Relaxed structures: P63/mmc Mo2GaC(0001) on P-3m1 CaZn2As2(0001)

7 cells of Mo2GaC(0001) on 4 of CaZn2As2(0001), with [1-540] along [11-20]; the film is strained by +2.6% and +2.6% in the plane and −3.4% along its normal. The learned potential PET-MAD placed the film on the substrate, for up to three pairs of terminations. DFT then relaxed up to 6 Å on each side of the interface, with the rest of the substrate held and the rest of the film rigid, and the same atoms of each slab alone.

The interface (32 As, 14 C, 16 Ca, 14 Ga, 28 Mo and 32 Zn atoms), relaxed in r2SCAN+rVV10:
136
Lattice="8.2672 0 0 -4.1336 7.1596 0 0 0 51.84" pbc="T T F"
Zn 2.067 1.195 6.812
Zn 6.2 1.195 6.812
Zn 0 4.774 6.812
Zn 4.134 4.774 6.812
As -0.003 2.387 7.186
As 4.131 2.387 7.186
As -2.07 5.967 7.186
As 2.064 5.967 7.186
Ca 0.002 0.005 9.126
Ca 4.136 0.005 9.126
Ca -2.064 3.585 9.126
Ca 2.069 3.585 9.126
As 2.067 1.193 10.926
As 6.2 1.193 10.926
As 0 4.773 10.926
As 4.133 4.773 10.926
Zn 0 2.386 11.694
Zn 4.134 2.386 11.694
Zn -2.067 5.966 11.694
Zn 2.067 5.966 11.694
Zn 2.067 1.193 13.508
Zn 6.2 1.193 13.508
Zn 0 4.773 13.508
Zn 4.134 4.773 13.508
As 0 2.386 14.28
As 4.134 2.386 14.28
As -2.067 5.966 14.28
As 2.067 5.966 14.28
Ca 0 0 16.082
Ca 4.134 0 16.082
Ca -2.067 3.58 16.082
Ca 2.067 3.58 16.082
As 2.067 1.193 17.884
As 6.2 1.193 17.884
As 0 4.773 17.884
As 4.134 4.773 17.884
Zn 0 2.386 18.656
Zn 4.134 2.386 18.656
Zn -2.067 5.966 18.656
Zn 2.067 5.966 18.656
Zn 2.067 1.193 20.471
Zn 6.2 1.193 20.471
Zn 0 4.773 20.471
Zn 4.134 4.773 20.471
As 0 2.386 21.243
As 4.134 2.386 21.243
As -2.067 5.966 21.243
As 2.067 5.966 21.243
Ca 0 0 23.045
Ca 4.134 0 23.045
Ca -2.067 3.58 23.045
Ca 2.067 3.58 23.045
As 2.067 1.193 24.847
As 6.2 1.193 24.847
As 0 4.773 24.847
As 4.134 4.773 24.847
Zn 0 2.386 25.619
Zn 4.134 2.386 25.619
Zn -2.067 5.966 25.619
Zn 2.067 5.966 25.619
Zn 2.067 1.193 27.434
Zn 6.2 1.193 27.434
Zn 0 4.773 27.434
Zn 4.134 4.773 27.434
As -0.006 2.373 28.212
As 4.137 2.384 28.172
As -2.068 5.976 28.214
As 2.084 5.962 28.213
Ca 4.167 0.082 29.964
Ca 2.116 3.508 29.959
Ca 6.109 3.567 29.962
Ca 0 0 30.12
As -0.005 4.773 31.395
As 2.118 1.049 32.099
As 6.292 1.299 32.098
As 3.979 4.791 32.084
Zn 4.13 2.385 32.361
Zn 0.363 2.684 32.432
Zn -1.995 5.501 32.44
Zn 1.644 6.112 32.43
Mo -0.007 4.748 34.312
Mo 4.806 0.731 34.473
Mo -0.706 1.681 34.526
Mo 2.356 2.624 34.477
Mo 5.227 3.817 34.475
Mo 3.019 5.703 34.545
Mo -2.313 6.928 34.538
C -1.213 3.443 35.481
C 1.744 4.377 35.47
C -0.535 6.477 35.477
C 6.479 0.261 35.614
C 1.12 1.416 35.617
C 4.138 2.39 35.632
C 4.812 5.489 35.622
Mo -0.003 0.012 36.726
Mo 2.967 1.021 36.721
Mo 5.924 2.06 36.701
Mo 0.545 3.126 36.682
Mo 3.545 4.101 36.714
Mo -1.68 5.134 36.678
Mo 1.152 6.055 36.673
Ga 4.719 0.686 38.739
Ga -0.596 1.709 38.739
Ga 2.357 2.732 38.739
Ga 5.309 3.754 38.739
Ga -0.006 4.777 38.739
Ga 2.947 5.8 38.739
Ga -2.368 6.823 38.739
Mo 8.262 0.006 40.757
Mo 2.947 1.029 40.757
Mo 5.9 2.052 40.757
Mo 0.585 3.074 40.757
Mo 3.538 4.097 40.757
Mo -1.777 5.12 40.757
Mo 1.176 6.143 40.757
C 6.488 0.347 41.893
C 1.174 1.37 41.893
C 4.126 2.392 41.893
C -1.188 3.415 41.893
C 1.764 4.438 41.893
C 4.717 5.461 41.893
C -0.598 6.484 41.893
Mo 4.718 0.688 43.017
Mo -0.596 1.711 43.017
Mo 2.356 2.734 43.017
Mo 5.309 3.756 43.017
Mo -0.006 4.779 43.017
Mo 2.947 5.802 43.017
Mo -2.368 6.825 43.017
Ga 0.003 0.007 45.068
Ga 2.956 1.03 45.068
Ga 5.908 2.053 45.068
Ga 0.594 3.075 45.068
Ga 3.546 4.098 45.068
Ga -1.768 5.121 45.068
Ga 1.184 6.144 45.068

The strained slab of P63/mmc Mo2GaC(0001) alone (14 C, 14 Ga and 28 Mo atoms), relaxed in r2SCAN+rVV10:
56
Lattice="8.2672 0 0 -4.1336 7.1596 0 0 0 24" pbc="T T F"
Mo 4.711 0.669 6.709
Mo -0.602 1.693 6.709
Mo 2.35 2.715 6.709
Mo 5.301 3.737 6.708
Mo -0.011 4.76 6.709
Mo 2.939 5.782 6.708
Mo -2.373 6.807 6.708
C 6.499 0.325 7.75
C 4.727 5.439 7.75
C 1.184 1.348 7.752
C 4.136 2.37 7.752
C -1.179 3.394 7.751
C 1.774 4.416 7.753
C -0.588 6.461 7.751
Mo 2.97 1.009 8.917
Mo 5.923 2.032 8.916
Mo 0.608 3.055 8.917
Mo 3.561 4.078 8.917
Mo -1.754 5.1 8.916
Mo 1.199 6.124 8.917
Mo -4.116 7.146 8.916
Ga 4.727 0.67 10.946
Ga -0.588 1.693 10.946
Ga 2.365 2.716 10.946
Ga 5.317 3.739 10.946
Ga 0.003 4.762 10.946
Ga 2.955 5.784 10.946
Ga -2.36 6.807 10.946
Mo 2.955 1.013 12.963
Mo 5.908 2.036 12.963
Mo 0.593 3.059 12.963
Mo 3.546 4.082 12.963
Mo -1.769 5.104 12.963
Mo 1.184 6.127 12.963
Mo 4.136 7.15 12.963
C 6.496 0.331 14.099
C 1.182 1.354 14.099
C 4.134 2.377 14.099
C -1.18 3.4 14.099
C 1.772 4.422 14.099
C 4.725 5.445 14.099
C -0.59 6.468 14.099
Mo 4.726 0.672 15.224
Mo -0.588 1.695 15.224
Mo 2.364 2.718 15.224
Mo 5.317 3.741 15.224
Mo 0.002 4.764 15.224
Mo 2.955 5.786 15.224
Mo -2.36 6.809 15.224
Ga 2.964 1.014 17.274
Ga 5.916 2.037 17.274
Ga 0.602 3.06 17.274
Ga 3.554 4.082 17.274
Ga -1.76 5.105 17.274
Ga 1.192 6.128 17.274
Ga -4.122 7.151 17.274
